Relaxed crystal structures

Sm8Sb3O8 (C2/m), relaxed in r2SCAN:
{"group": "C2/m", "cell": {"a": 13.619, "b": 3.86, "c": 15.361, "beta": 107.13}, "sites": [["Sm", "4i", 0.1216, 0, 0.6532], ["Sm", "4i", 0.2817, 0, 0.9117], ["Sm", "4i", 0.3562, 0, 0.5701], ["Sm", "4i", 0.4554, 0, 0.1682], ["Sb", "2a", 0, 0, 0], ["Sb", "4i", 0.173, 0, 0.2676], ["O", "4i", 0.1177, 0, 0.7997], ["O", "4i", 0.1648, 0, 0.5137], ["O", "4i", 0.2963, 0, 0.0658], ["O", "4i", 0.4706, 0, 0.3655]]}

SmCuSb2 (P4/nmm), relaxed in PBEsol:
{"group": "P4/nmm", "origin": 2, "cell": {"a": 4.271, "c": 9.879}, "sites": [["Sm", "2c", 0.25, 0.25, 0.249], ["Cu", "2a", 0.75, 0.25, 0], ["Sb", "2b", 0.75, 0.25, 0.5], ["Sb", "2c", 0.25, 0.25, 0.8435]]}

SmIrSb (Pnma), relaxed in r2SCAN:
{"group": "Pnma", "cell": {"a": 7.32, "b": 4.55, "c": 7.915}, "sites": [["Sm", "4c", 0.0144, 0.25, 0.1929], ["Ir", "4c", 0.2958, 0.25, 0.9108], ["Sb", "4c", 0.1769, 0.25, 0.5876]]}

Sm3TiSb5 (P63/mcm), relaxed in r2SCAN:
{"group": "P6_3/mcm", "cell": {"a": 9.38, "c": 6.201}, "sites": [["Sm", "6g", 0.3815, 0, 0.25], ["Ti", "2b", 0, 0, 0], ["Sb", "4d", "1/3", "2/3", 0], ["Sb", "6g", 0.7457, 0, 0.25]]}

Sm3TiSb5 (P63/mcm), relaxed in PBEsol:
{"group": "P6_3/mcm", "cell": {"a": 9.235, "c": 6.106}, "sites": [["Sm", "6g", 0.3821, 0, 0.25], ["Ti", "2b", 0, 0, 0], ["Sb", "4d", "1/3", "2/3", 0], ["Sb", "6g", 0.7425, 0, 0.25]]}

SmAuSb2 (P4/nmm), relaxed in r2SCAN:
{"group": "P4/nmm", "origin": 2, "cell": {"a": 4.389, "c": 10.358}, "sites": [["Sm", "2c", 0.25, 0.25, 0.256], ["Au", "2a", 0.75, 0.25, 0], ["Sb", "2b", 0.75, 0.25, 0.5], ["Sb", "2c", 0.25, 0.25, 0.8228]]}

SmGaSb2 (C2221), relaxed in r2SCAN:
{"group": "C222_1", "cell": {"a": 4.302, "b": 22.406, "c": 4.359}, "sites": [["Sm", "4b", 0, 0.1373, 0.25], ["Ga", "4a", 0.1516, 0, 0], ["Sb", "4b", 0, 0.4097, 0.25], ["Sb", "4b", 0, 0.7505, 0.25]]}

SmZnSb2 (C2221), relaxed in r2SCAN:
{"group": "C222_1", "cell": {"a": 4.277, "b": 22.758, "c": 4.29}, "sites": [["Sm", "4b", 0, 0.1391, 0.25], ["Zn", "4a", 0.1877, 0, 0], ["Sb", "4b", 0, 0.4076, 0.25], ["Sb", "4b", 0, 0.7503, 0.25]]}

Sm2CdSb4 (P-4m2), relaxed in r2SCAN:
{"group": "P-4m2", "cell": {"a": 4.294, "c": 10.985}, "sites": [["Sm", "2g", 0, 0.5, 0.2677], ["Cd", "1a", 0, 0, 0], ["Sb", "1c", 0.5, 0.5, 0.5], ["Sb", "1d", 0, 0, 0.5], ["Sb", "2g", 0, 0.5, 0.8283]]}

SmSbTe (P4/nmm), relaxed in r2SCAN:
{"group": "P4/nmm", "origin": 2, "cell": {"a": 4.308, "c": 9.497}, "sites": [["Sm", "2c", 0.25, 0.25, 0.2763], ["Sb", "2a", 0.75, 0.25, 0], ["Te", "2c", 0.25, 0.25, 0.6235]]}

SmSbS (P4/nmm), relaxed in r2SCAN:
{"group": "P4/nmm", "origin": 2, "cell": {"a": 4.111, "c": 8.814}, "sites": [["Sm", "2c", 0.25, 0.25, 0.3067], ["Sb", "2a", 0.75, 0.25, 0], ["S", "2c", 0.25, 0.25, 0.6263]]}
